Relaxed point defects in AlAs (P63mc)

Each is one defect in a periodic cell, named by the atoms that it adds and removes. Nearby atoms may have rearranged, and its site needn't be the most stable one. Unless it was free, the lattice is the bulk crystal's, which may come from another functional.

One interstitial H atom (Al24As24H, charge +1), loosely relaxed in r2SCAN+rVV10:
49
Lattice="7.9937 0 -6.5721 -3.9968 6.9227 -6.5721 3.9968 6.9227 6.5721" pbc="T T T"
H 5.263 9.097 -10.54
Al 4.003 4.612 -9.847
Al 1.98 8.017 -9.817
As 3.978 4.613 -7.4
As 1.982 8.066 -7.386
As 5.975 8.092 -7.367
Al 1.983 5.755 -6.571
Al 5.963 5.769 -6.574
Al 3.958 9.26 -6.593
As 7.762 2.515 -4.244
As -1.999 5.743 -4.154
As 4.047 2.33 -4.122
As 2.019 5.781 -4.12
As 5.96 5.842 -4.124
As 8.022 9.246 -4.125
As 0.084 9.263 -4.132
As 4.025 9.274 -4.138
As 6.019 12.685 -4.13
Al 2.031 1.181 -3.295
Al 0.025 4.621 -3.32
Al 4.01 4.632 -3.279
Al 7.965 4.781 -3.273
Al 2.072 8.083 -3.289
Al 6.012 8.132 -3.289
Al 4.004 11.567 -3.292
Al -1.652 7.89 -3.159
As -0.029 4.664 -0.871
As 9.947 8.067 -0.866
As 1.973 1.172 -0.827
As 3.983 4.617 -0.826
As 7.967 4.64 -0.833
As 1.989 8.08 -0.837
As 5.971 8.09 -0.836
As -0.021 11.541 -0.834
As 3.979 11.547 -0.837
Al -0.06 2.343 -0.149
Al 3.978 2.311 -0.023
Al 1.983 5.772 -0.022
Al 5.968 5.789 -0.001
Al 9.979 5.774 -0.015
Al 0.005 9.242 -0.002
Al 3.98 9.241 -0.012
Al 7.971 9.228 -0.013
Al 1.979 12.702 -0.044
As 2.018 5.781 2.435
As 4.027 9.242 2.444
As 6.009 5.801 2.455
Al 4.015 4.65 3.291
Al 2.023 8.089 3.255

One interstitial H atom (Al24As24H, charge -1), loosely relaxed in r2SCAN+rVV10:
49
Lattice="7.9937 0 -6.5721 -3.9968 6.9227 -6.5721 3.9968 6.9227 6.5721" pbc="T T T"
H 4.263 7.058 -12.475
Al 4.034 4.661 -9.83
Al 2.064 8.091 -9.837
As 3.969 4.644 -7.372
As 2.039 8.061 -7.374
As 6.028 8.058 -7.347
Al 4.015 2.331 -6.599
Al 1.914 5.738 -6.556
Al 6.041 5.722 -6.575
Al 0.079 9.272 -6.576
Al 4.023 9.226 -6.547
Al 8.061 1.869 -6.443
Al -2.336 6.032 -6.439
As 4.082 2.341 -4.146
As 2.026 5.776 -4.086
As 6.046 5.807 -4.105
As 0.042 9.247 -4.115
As 4.034 9.275 -4.083
As 8.042 9.276 -4.114
As 6.017 12.707 -4.096
As 8.058 2.346 -4.042
As -1.929 5.787 -4.029
Al 2.069 1.192 -3.364
Al 4.049 4.642 -3.291
Al 8.037 4.655 -3.262
Al 2.039 8.092 -3.277
Al 6.043 8.116 -3.284
Al 0.05 4.606 -3.191
Al -1.95 8.095 -3.226
Al 4.019 11.58 -3.201
As 2.155 1.238 -0.943
As 9.952 8.052 -0.878
As -0.046 11.505 -0.865
As 4.012 4.649 -0.831
As 7.988 4.612 -0.807
As 2.005 8.043 -0.819
As 5.989 8.116 -0.824
As 3.826 11.624 -0.752
As -0.015 4.42 -0.743
Al 1.939 5.708 -0.023
Al 6.001 5.799 -0.007
Al 9.996 5.774 0.005
Al 0.029 9.228 0.001
Al 3.977 9.294 -0.024
As 2.032 5.793 2.441
As 6.033 5.791 2.447
As 4.047 9.259 2.438
Al 4.03 4.638 3.265
Al 2.049 8.1 3.253

One interstitial H atom (Al24As24H, atomic moments summing to 0.4 μB), loosely relaxed in r2SCAN+rVV10:
49
Lattice="7.9937 0 -6.5721 -3.9968 6.9227 -6.5721 3.9968 6.9227 6.5721" pbc="T T T"
H 5.034 8.773 -10.341
Al 4.039 4.648 -9.852
As 4.012 4.618 -7.398
As 1.996 8.076 -7.419
As 6.031 8.07 -7.364
Al 7.909 2.353 -6.682
Al -1.997 5.781 -6.588
Al 2.009 5.771 -6.588
Al 6.008 5.763 -6.556
Al 4.005 9.238 -6.626
As 7.52 2.609 -4.322
As 4.053 9.298 -4.162
As 3.92 2.326 -4.11
As -1.945 5.743 -4.138
As 2.038 5.793 -4.133
As 5.968 5.873 -4.109
As 0.148 9.266 -4.131
As 8.021 9.273 -4.124
As 6.033 12.72 -4.126
Al 1.957 1.171 -3.261
Al 5.897 1.163 -3.294
Al 0.047 4.617 -3.327
Al 4.023 4.633 -3.292
Al 7.957 4.745 -3.293
Al 2.109 8.099 -3.304
Al 6.011 8.162 -3.298
Al 4.024 11.581 -3.303
Al -1.659 7.954 -3.198
As 0.004 4.657 -0.884
As 9.944 8.06 -0.878
As 1.967 1.179 -0.792
As 4.006 4.615 -0.833
As 7.992 4.631 -0.844
As 2.016 8.079 -0.844
As 5.987 8.091 -0.842
As 0.003 11.542 -0.835
As 3.999 11.55 -0.841
Al 4.001 2.308 -0.008
Al 2.006 5.767 -0.024
Al 5.992 5.786 -0.006
Al 9.995 5.773 -0.013
Al 0.024 9.238 -0.001
Al 3.999 9.238 -0.008
Al 7.981 9.232 0.002
As 2.02 5.767 2.434
As 3.986 9.232 2.448
As 6.011 5.805 2.457
Al 1.992 8.079 3.249
Al 4.028 4.635 3.283
